Relaxed crystal structures

V2N (Pnnm), relaxed in r2SCAN:
{"group": "Pnnm", "cell": {"a": 4.456, "b": 4.957, "c": 2.801}, "sites": [["V", "4g", 0.2422, 0.3422, 0], ["N", "2a", 0, 0, 0]]}

V2As (Pmmn), relaxed in r2SCAN:
{"group": "Pmmn", "origin": 2, "cell": {"a": 3.339, "b": 3.924, "c": 6.618}, "sites": [["V", "2a", 0.25, 0.25, 0.1577], ["V", "2b", 0.25, 0.75, 0.5122], ["As", "2a", 0.25, 0.25, 0.7768]]}

V2As (Pmmn), no spin, relaxed in r2SCAN:
{"group": "Pmmn", "origin": 2, "cell": {"a": 3.248, "b": 3.92, "c": 6.509}, "sites": [["V", "2a", 0.25, 0.25, 0.1599], ["V", "2b", 0.25, 0.75, 0.5162], ["As", "2a", 0.25, 0.25, 0.779]]}

V2P (Pmmn), relaxed in r2SCAN:
{"group": "Pmmn", "origin": 2, "cell": {"a": 3.161, "b": 3.753, "c": 6.427}, "sites": [["V", "2a", 0.25, 0.25, 0.1448], ["V", "2b", 0.25, 0.75, 0.5091], ["P", "2a", 0.25, 0.25, 0.7752]]}

V2P (Pmmn), relaxed in PBEsol:
{"group": "Pmmn", "origin": 2, "cell": {"a": 3.152, "b": 3.674, "c": 6.382}, "sites": [["V", "2a", 0.25, 0.25, 0.1456], ["V", "2b", 0.25, 0.75, 0.5092], ["P", "2a", 0.25, 0.25, 0.7746]]}

V2Se (P4/nmm), relaxed in r2SCAN:
{"group": "P4/nmm", "origin": 2, "cell": {"a": 3.151, "c": 9.918}, "sites": [["V", "2c", 0.25, 0.25, 0.0699], ["V", "2c", 0.25, 0.25, 0.7822], ["Se", "2c", 0.25, 0.25, 0.3365]]}

V2Mn (I4/mmm), relaxed in r2SCAN:
{"group": "I4/mmm", "cell": {"a": 2.893, "c": 8.837}, "sites": [["Mn", "2a", 0, 0, 0], ["V", "4e", 0, 0, 0.3388]]}

V2As (Pmmn), relaxed in PBEsol:
{"group": "Pmmn", "origin": 2, "cell": {"a": 3.167, "b": 3.905, "c": 6.534}, "sites": [["V", "2a", 0.25, 0.25, 0.1538], ["V", "2b", 0.25, 0.75, 0.5141], ["As", "2a", 0.25, 0.25, 0.779]]}
